Relaxed surfaces of KInZnSe3 (Cmcm)

Miller indices refer to the conventional cell with roughly a = 4.0 Å, b = 14.8 Å, c = 10.6 Å. A slab's termination, or an adsorbate's site, needn't be the most stable one. Unless it was free, the lattice is the bulk crystal's, which may come from another functional.

A (132) slab (8 In, 8 K, 24 Se and 8 Zn atoms), relaxed in r2SCAN with the first 24 atoms held:
48
Lattice="9.4373 0 0 -4.3703 12.6023 0 0 0 27.6639" pbc="T T F"
Se 5.11 3.866 11.672
K -1.026 3.803 11.782
Se 0.111 12.501 11.813
Zn 2.703 3.569 12.2
Se -2.423 7.32 12.442
In 1.837 0.257 12.487
Se 1.726 5.796 12.531
In 4.37 6.558 12.487
Zn 6.038 9.548 12.774
Se 8.63 0.616 13.161
K 0.33 9.313 13.191
Se 3.63 9.251 13.302
Se 2.577 2.355 14.362
K 5.877 2.292 14.473
Se -2.423 10.99 14.503
Zn 0.169 2.058 14.89
Se 4.481 5.809 15.133
Se -0.807 4.285 15.222
In 1.837 5.047 15.177
In 4.37 11.349 15.177
Zn 3.504 8.037 15.464
K -2.204 7.802 15.882
Se 1.726 11.707 15.851
Se 1.097 7.74 15.992
Se 4.613 2.939 7.868
Se -1.504 5.123 8.835
K 1.865 5.1 8.764
Zn 5.584 4.696 9.213
Se -0.068 8.924 9.43
Se 4.601 7.044 9.661
In -2.128 7.368 9.845
K 3.063 9.992 10.039
In 4.133 1.876 10.077
Zn -1.018 10.791 10.402
Se 1.564 2.171 10.549
Se -3.344 10.949 10.711
Se 0.114 0.657 16.953
Se 4.643 9.435 17.115
Zn 7.225 0.815 17.262
K 3.144 1.614 17.625
In 2.074 9.73 17.587
In -1.102 4.238 17.819
Se 1.606 4.562 18.003
Se 6.275 2.682 18.234
Zn 0.623 6.91 18.451
Se -1.726 6.482 18.829
K 4.342 6.506 18.899
Se 1.594 8.667 19.796

A (011) slab (6 In, 6 K, 18 Se and 6 Zn atoms), relaxed in r2SCAN:
36
Lattice="3.9925 0 0 0 18.2628 0 0 0 29.3486" pbc="T T F"
Zn 0 0.515 8.04
Se 1.996 1.735 8.413
Se 0 16.487 8.67
Se 1.996 6.513 9.722
In 1.996 17.536 10.222
K 0 3.673 10.295
In 0 8.338 10.421
Se 1.996 10.091 10.569
K 0 12.652 10.779
Se 0 0.276 11.854
Se 1.996 15.033 11.911
Zn 1.996 6.263 12.14
Zn 0 16.249 12.728
Se 1.996 4 13.098
Se 0 7.45 13.082
Se 0 12.34 14.167
K 1.996 9.579 14.599
K 1.996 0.503 14.75
In 0 5.041 14.674
In 1.996 14.172 14.674
Se 0 16.004 15.181
Se 0 2.632 16.267
Se 1.996 6.082 16.251
Zn 0 12.095 16.62
Zn 1.996 3.818 17.208
Se 1.996 13.311 17.437
Se 0 9.806 17.494
K 0 15.693 18.569
Se 1.996 18.254 18.78
In 0 1.743 18.928
K 0 6.408 19.053
In 1.996 10.809 19.127
Se 1.996 3.569 19.626
Se 0 11.857 20.679
Se 1.996 8.347 20.936
Zn 0 9.567 21.309
